Relaxed point defects in As2Te3 (P21/m)

Each is one defect in a periodic cell, named by the atoms that it adds and removes. Nearby atoms may have rearranged, and its site needn't be the most stable one. Unless it was free, the lattice is the bulk crystal's, which may come from another functional.

One interstitial H atom (As32HTe48, charge +1), loosely relaxed in r2SCAN+rVV10:
81
Lattice="4.7071 0 10.0463 9.3086 0 -10.0916 0 16.2337 0" pbc="T T T"
As 8.182 10.243 -8.282
As 8.195 14.166 -8.324
As 8.068 2.033 -8.195
As 8.12 6.18 -8.159
Te 6.992 0.015 -6.662
Te 6.975 8.128 -6.655
Te 10.54 10.179 -6.666
Te 7.07 12.182 -6.666
Te 10.607 14.186 -6.704
Te 10.426 2.033 -6.595
Te 6.891 4.057 -6.625
Te 10.374 6.129 -6.573
Te 9.551 15.931 -3.7
Te 5.914 10.115 -3.471
Te 9.491 12.08 -3.531
Te 5.964 14.161 -3.514
Te 5.798 2.108 -3.421
Te 9.247 4.11 -3.436
Te 5.774 6.141 -3.444
Te 9.337 8.115 -3.431
H 8.781 0.872 -2.762
As 4.822 12.167 -2.085
As 8.302 14.025 -2.123
As 11.865 12.163 -2.038
As 11.84 0.047 -1.766
As 4.62 0.225 -1.762
As 11.659 4.042 -1.811
As 4.526 4.176 -1.844
As 8.128 6.134 -1.835
As 4.602 8.034 -1.779
As 11.659 7.968 -1.817
As 8.143 9.989 -1.818
As 7.957 2.411 -1.73
Te 10.527 2.024 -0.061
Te 3.499 2.065 -0.071
Te 3.462 6.084 -0.072
Te 10.495 6.086 -0.107
Te 7.017 8.116 -0.053
Te 0.027 0.039 -0.02
Te 7.033 0.024 0.046
Te 6.916 4.176 -0.045
Te 0.021 8.124 0.004
Te 10.542 10.166 0.049
Te 7.081 12.206 0.041
Te 10.568 14.207 0.047
Te 3.548 10.146 0.057
Te 0.058 12.201 0.069
Te 3.581 14.226 0.068
As 5.972 1.851 1.775
As 2.359 8.307 1.8
As 9.384 8.251 1.762
As 5.875 10.237 1.818
As 2.446 12.234 1.813
As 9.419 12.177 1.779
As 5.994 14.176 1.768
As 2.516 16.143 1.823
As 9.466 16.13 1.762
As 9.254 4.059 2
As 5.703 6.124 2.149
As 2.226 4.107 2.165
Te 8.149 2.005 3.434
Te 8.242 10.146 3.398
Te 4.771 12.178 3.422
Te 8.262 14.203 3.416
Te 4.742 16.219 3.41
Te 8.114 6.079 3.476
Te 4.645 8.21 3.495
Te 4.561 4.107 3.554
Te 7.102 0.041 6.621
Te 6.975 4.109 6.601
Te 3.481 6.103 6.629
Te 7.043 8.141 6.624
Te 3.642 10.167 6.59
Te 7.152 12.2 6.581
Te 3.7 14.221 6.641
Te 3.533 2.032 6.655
As 5.927 10.097 8.137
As 5.839 2.114 8.247
As 6.02 14.267 8.172
As 5.809 6.054 8.278
Te 4.688 4.058 9.966

One interstitial H atom (As32HTe48, charge -1), relaxed in r2SCAN+rVV10:
81
Lattice="4.7071 0 10.0463 9.3086 0 -10.0916 0 16.2337 0" pbc="T T T"
As 8.148 10.264 -8.366
As 8.183 14.11 -8.382
As 8.038 2.008 -8.167
As 8.034 6.213 -8.207
Te 6.891 0.012 -6.704
Te 6.858 4.088 -6.665
Te 6.875 8.146 -6.709
Te 10.537 10.166 -6.704
Te 7.047 12.188 -6.703
Te 10.547 14.184 -6.707
Te 10.152 1.75 -6.483
Te 10.122 6.422 -6.488
Te 5.93 10.135 -3.574
Te 5.749 2.051 -3.462
Te 9.243 4.087 -3.482
Te 5.756 6.093 -3.472
Te 9.296 8.162 -3.5
Te 9.437 12.181 -3.53
Te 5.904 14.244 -3.547
Te 9.283 16.219 -3.481
As 4.784 12.169 -2.233
As 11.758 12.173 -2.103
As 8.187 10.098 -2.009
As 8.127 14.308 -1.955
As 11.626 0.102 -1.862
As 8.11 2.13 -1.876
As 4.61 4.069 -1.877
As 8.146 6.01 -1.884
As 11.662 8.026 -1.884
As 11.75 4.067 -1.805
As 4.596 7.924 -1.768
As 4.566 0.214 -1.724
Te 10.46 2.02 -0.131
Te 3.454 2.092 -0.062
Te 6.991 4.062 -0.122
Te 3.455 6.048 -0.102
Te 10.458 6.107 -0.146
Te 6.97 8.152 -0.082
Te 6.987 16.219 -0.102
Te 3.518 10.162 0.026
Te 10.542 10.208 -0.027
Te 3.534 14.212 0.022
Te 10.544 14.188 -0.021
Te 0.042 12.196 0.058
Te 7.019 12.187 0.078
As 9.339 8.277 1.712
As 5.872 10.224 1.721
As 9.366 12.2 1.735
As 5.923 14.152 1.728
As 2.455 16.063 1.738
As 9.4 16.138 1.715
As 2.394 8.307 1.752
As 2.405 12.19 1.839
As 5.874 2.025 1.898
As 9.257 4.095 1.888
As 5.871 6.174 1.864
H 2.224 4.087 1.995
Te 4.65 0.029 3.395
Te 8.183 1.981 3.363
Te 8.169 6.172 3.361
Te 4.641 8.084 3.391
Te 8.209 10.148 3.361
Te 4.737 12.179 3.402
Te 8.22 14.213 3.378
As 2.229 4.088 3.519
Te 5.097 4.056 3.515
Te 3.615 10.161 6.536
Te 7.139 12.184 6.49
Te 3.612 14.228 6.54
Te 7.011 0.051 6.599
Te 3.493 2.067 6.629
Te 7.022 4.071 6.624
Te 3.472 6.076 6.608
Te 7.022 8.099 6.569
As 5.909 10.048 8.052
As 5.866 14.322 8.095
As 5.822 2.078 8.269
As 5.86 6.028 8.253
Te 4.689 0.004 9.967
Te 4.7 4.066 9.977
Te 4.684 8.135 9.973

One interstitial H atom (As32HTe48, atomic moments summing to 0.6 μB), loosely relaxed in r2SCAN+rVV10:
81
Lattice="4.7071 0 10.0463 9.3086 0 -10.0916 0 16.2337 0" pbc="T T T"
As 8.2 10.251 -8.28
As 8.232 14.166 -8.31
As 8.097 2.011 -8.191
As 8.123 6.189 -8.146
Te 6.995 0.014 -6.664
Te 10.53 10.192 -6.654
Te 7.066 12.184 -6.663
Te 10.571 14.195 -6.68
Te 10.392 2.038 -6.598
Te 6.903 4.054 -6.614
Te 10.399 6.135 -6.571
Te 6.981 8.137 -6.64
Te 9.606 15.887 -3.693
Te 5.927 10.123 -3.474
Te 9.459 12.087 -3.475
Te 5.98 14.201 -3.493
Te 5.78 2.101 -3.419
Te 9.238 4.111 -3.422
Te 5.783 6.125 -3.411
Te 9.34 8.105 -3.426
H 8.729 1.009 -2.738
As 4.847 12.175 -2.09
As 11.877 12.142 -2.022
As 8.295 14.091 -2.024
As 8.216 10.04 -1.889
As 11.73 0.062 -1.835
As 4.627 0.201 -1.751
As 8.003 2.287 -1.808
As 11.655 4.036 -1.813
As 4.581 4.148 -1.806
As 8.125 6.082 -1.782
As 4.616 8.025 -1.754
As 11.688 7.968 -1.788
Te 10.489 2.009 -0.126
Te 3.487 2.051 -0.062
Te 3.459 6.102 -0.054
Te 10.51 6.075 -0.093
Te 0.032 0.017 -0.005
Te 7.035 0.046 0.003
Te 0.012 8.116 -0.001
Te 6.998 8.135 0.015
Te 10.545 10.163 0.042
Te 7.069 12.208 0.033
Te 10.565 14.203 0.048
Te 6.887 4.204 0.064
Te 3.55 10.166 0.068
Te 0.057 12.197 0.066
Te 3.573 14.228 0.07
As 9.446 16.113 1.736
As 5.901 1.93 1.838
As 2.43 8.307 1.841
As 9.384 8.259 1.781
As 5.869 10.207 1.828
As 2.439 12.222 1.833
As 9.406 12.189 1.78
As 5.952 14.185 1.752
As 2.459 16.134 1.786
As 5.827 6.111 1.883
As 9.25 4.064 2.029
As 2.235 4.105 2.158
Te 8.125 2.015 3.437
Te 8.109 6.085 3.444
Te 8.236 10.143 3.413
Te 4.756 12.219 3.413
Te 8.257 14.199 3.4
Te 4.718 16.218 3.408
Te 4.594 4.09 3.486
Te 4.662 8.223 3.47
Te 7.083 0.027 6.619
Te 3.512 2.031 6.628
Te 6.988 4.095 6.618
Te 3.495 6.105 6.636
Te 7.06 8.13 6.613
Te 3.644 10.155 6.588
Te 7.159 12.193 6.575
Te 3.698 14.198 6.619
As 5.936 10.083 8.123
As 5.989 14.258 8.144
As 5.827 2.1 8.248
As 5.815 6.043 8.26
Te 4.682 4.056 9.96
